Relaxed structures: Pm-3m ZrRu(110) on Fd-3m SrPd2(110)

3 cells of ZrRu(110) on 1 of SrPd2(110), with [1-11] along [1-10]; the film is strained by −1.7% and −1.7% in the plane and +1.6% along its normal. The learned potential PET-MAD placed the film on the substrate, for up to three pairs of terminations. DFT then relaxed up to 6 Å on each side of the interface, with the rest of the substrate held and the rest of the film rigid, and the same atoms of each slab alone.

The interface (20 Pd, 15 Ru, 10 Sr and 15 Zr atoms), relaxed in r2SCAN+rVV10:
60
Lattice="5.5391 0 0 0 7.8335 0 0 0 38.4" pbc="T T F"
Sr 0.004 2.269 7.334
Sr 2.775 7.546 7.352
Pd 1.389 4.899 7.744
Pd 4.158 4.9 7.747
Pd 2.775 2.821 8.761
Pd 0.005 6.976 8.766
Pd 1.388 0.983 10.187
Pd 4.157 0.983 10.186
Sr 0.003 3.908 10.313
Sr 2.771 5.883 10.316
Pd 2.772 2.904 11.617
Pd 0.002 6.891 11.617
Sr 2.77 0 12.993
Sr 0 1.958 12.993
Pd 1.385 4.896 12.993
Pd 4.154 4.896 12.993
Pd 2.77 2.938 14.378
Pd 0 6.854 14.378
Sr 5.538 3.947 15.745
Sr 2.77 5.848 15.742
Pd 1.381 0.983 15.786
Pd 4.152 0.976 15.777
Pd 2.765 3.063 17.1
Pd 0.008 6.73 17.106
Sr 5.483 2.109 18.448
Sr 2.809 7.715 18.442
Pd 1.352 4.936 18.912
Pd 4.134 4.912 19.238
Pd 2.607 2.598 19.69
Pd 0.113 7.262 19.695
Zr 0.147 3.836 21.476
Zr 1.994 6.361 21.572
Ru 1.072 1.214 21.723
Zr 3.877 1.165 21.667
Ru 2.932 3.874 21.892
Ru 4.662 6.382 21.883
Zr 1.988 2.488 23.972
Ru 4.787 2.476 24.01
Ru 1.081 5.092 24.017
Zr 3.86 5.082 24.033
Zr 0.177 7.698 23.982
Ru 2.922 7.703 24.024
Ru 1.086 1.173 26.332
Zr 3.856 1.173 26.332
Zr 0.163 3.784 26.332
Ru 2.933 3.784 26.332
Zr 2.009 6.395 26.332
Ru 4.779 6.395 26.332
Zr 2.014 2.482 28.705
Ru 4.78 2.476 28.681
Ru 1.087 5.087 28.681
Zr 3.86 5.093 28.705
Zr 0.167 7.704 28.705
Ru 2.934 7.698 28.681
Ru 1.091 1.173 30.803
Ru 2.937 3.784 30.803
Ru 4.783 6.395 30.803
Zr 3.859 1.179 31.078
Zr 0.167 3.79 31.078
Zr 2.013 6.402 31.078

The strained slab of Pm-3m ZrRu(110) alone (15 Ru and 15 Zr atoms), relaxed in r2SCAN+rVV10:
30
Lattice="5.5391 0 0 0 7.8335 0 0 0 23.04" pbc="T T F"
Zr 3.85 1.182 6.791
Zr 0.157 3.794 6.791
Zr 2.003 6.405 6.791
Ru 1.081 1.182 7.062
Ru 2.927 3.793 7.062
Ru 4.774 6.404 7.062
Zr 2.003 2.488 9.175
Ru 4.772 2.487 9.201
Ru 1.08 5.098 9.201
Zr 3.849 5.099 9.175
Zr 0.157 7.71 9.175
Ru 2.926 7.71 9.201
Ru 1.079 1.182 11.518
Zr 3.849 1.182 11.518
Zr 0.156 3.793 11.518
Ru 2.926 3.793 11.518
Zr 2.003 6.404 11.518
Ru 4.772 6.404 11.518
Zr 2.007 2.491 13.891
Ru 4.773 2.485 13.867
Ru 1.08 5.096 13.867
Zr 3.853 5.102 13.891
Zr 0.16 7.713 13.891
Ru 2.927 7.707 13.867
Ru 1.084 1.182 15.988
Ru 2.93 3.793 15.988
Ru 4.777 6.404 15.988
Zr 3.852 1.188 16.264
Zr 0.16 3.799 16.264
Zr 2.006 6.41 16.264

The interface (20 Pd, 15 Ru, 10 Sr and 15 Zr atoms), relaxed in r2SCAN+rVV10:
60
Lattice="5.5391 0 0 0 7.8335 0 0 0 38.4" pbc="T T F"
Pd 2.775 2.936 7
Sr 0.005 3.667 7.928
Sr 2.773 6.102 7.933
Pd 1.381 0.951 8.358
Pd 4.163 0.951 8.356
Pd 0.003 6.761 9.472
Pd 2.772 2.98 9.611
Pd 1.381 4.908 10.897
Pd 4.159 4.908 10.898
Sr 2.769 7.804 10.948
Sr 5.537 1.971 10.954
Pd 2.77 2.938 12.301
Pd 0 6.854 12.301
Pd 1.385 0.979 13.685
Pd 4.154 0.979 13.685
Sr 0 3.917 13.685
Sr 2.77 5.875 13.685
Pd 2.779 2.981 15.002
Pd 0.002 6.869 15.089
Sr 2.771 0.006 16.405
Sr 5.538 1.938 16.471
Pd 1.389 4.92 16.47
Pd 4.163 4.922 16.476
Pd 2.779 2.841 17.645
Pd 5.526 6.932 17.903
Sr 0.089 3.852 19.213
Sr 2.744 6.163 19.217
Pd 1.429 0.973 19.495
Pd 4.225 0.97 19.546
Pd 2.914 3.289 20.163
Zr 0.051 7.33 21.638
Zr 1.841 2.034 22.075
Ru 1.003 4.763 22.143
Ru 4.69 2.087 22.153
Zr 3.824 4.76 22.169
Ru 2.89 7.328 22.169
Zr 3.798 0.786 24.327
Zr 1.878 6.069 24.324
Ru 0.987 0.806 24.396
Zr 0.1 3.417 24.39
Ru 2.856 3.414 24.408
Ru 4.7 6.039 24.408
Zr 1.925 2.12 26.701
Ru 4.695 2.12 26.701
Ru 1.002 4.731 26.701
Zr 3.772 4.731 26.701
Zr 0.079 7.342 26.701
Ru 2.848 7.342 26.701
Ru 1.003 0.812 29.05
Ru 2.849 3.423 29.05
Ru 4.696 6.034 29.05
Zr 3.776 0.817 29.074
Zr 0.083 3.429 29.074
Zr 1.929 6.04 29.074
Ru 4.699 2.119 31.171
Ru 1.006 4.731 31.171
Ru 2.853 7.342 31.171
Zr 1.929 2.126 31.447
Zr 3.775 4.737 31.447
Zr 0.082 7.348 31.447

The interface (20 Pd, 15 Ru, 10 Sr and 15 Zr atoms), relaxed in r2SCAN+rVV10:
60
Lattice="5.5391 0 0 0 7.8335 0 0 0 38.4" pbc="T T F"
Pd 2.773 2.893 7.159
Pd 0.001 6.907 7.158
Sr 0.004 3.73 7.996
Sr 2.772 6.065 8.002
Pd 1.388 0.981 8.543
Pd 4.156 0.982 8.542
Pd 2.771 2.991 9.786
Pd 0.003 6.803 9.784
Sr 5.537 2.003 11.11
Pd 1.385 4.897 11.109
Pd 4.155 4.898 11.109
Sr 2.769 7.792 11.11
Pd 2.77 2.938 12.494
Pd 0 6.854 12.494
Pd 1.385 0.979 13.879
Pd 4.154 0.979 13.879
Sr 0 3.917 13.879
Sr 2.77 5.875 13.879
Pd 2.767 2.931 15.27
Pd 0.005 6.86 15.27
Sr 2.777 0.024 16.584
Sr 5.536 1.931 16.583
Pd 1.387 4.895 16.641
Pd 4.156 4.894 16.629
Pd 2.818 2.912 18.051
Pd 5.496 6.875 18.051
Sr 0.062 3.764 19.271
Sr 2.714 6.02 19.271
Pd 1.388 0.976 19.434
Pd 4.158 0.976 19.598
Zr 2.39 2.29 21.619
Zr 0.392 7.494 21.62
Ru 5.087 2.275 22.023
Ru 1.391 4.892 22.034
Ru 3.234 7.509 22.023
Zr 4.161 4.892 22.084
Ru 1.391 0.975 24.212
Zr 4.161 0.975 24.164
Zr 0.532 3.546 24.205
Zr 2.251 6.237 24.206
Ru 3.259 3.581 24.251
Ru 5.063 6.203 24.252
Zr 2.315 2.281 26.543
Ru 5.084 2.281 26.543
Ru 1.391 4.892 26.543
Zr 4.161 4.892 26.543
Zr 0.468 7.503 26.543
Ru 3.238 7.503 26.543
Ru 1.393 0.973 28.892
Zr 4.165 0.978 28.916
Zr 0.472 3.59 28.916
Ru 3.239 3.584 28.892
Zr 2.319 6.201 28.916
Ru 5.085 6.195 28.892
Ru 5.089 2.28 31.013
Ru 1.396 4.892 31.013
Ru 3.242 7.503 31.013
Zr 2.318 2.287 31.289
Zr 4.165 4.898 31.289
Zr 0.472 7.509 31.289
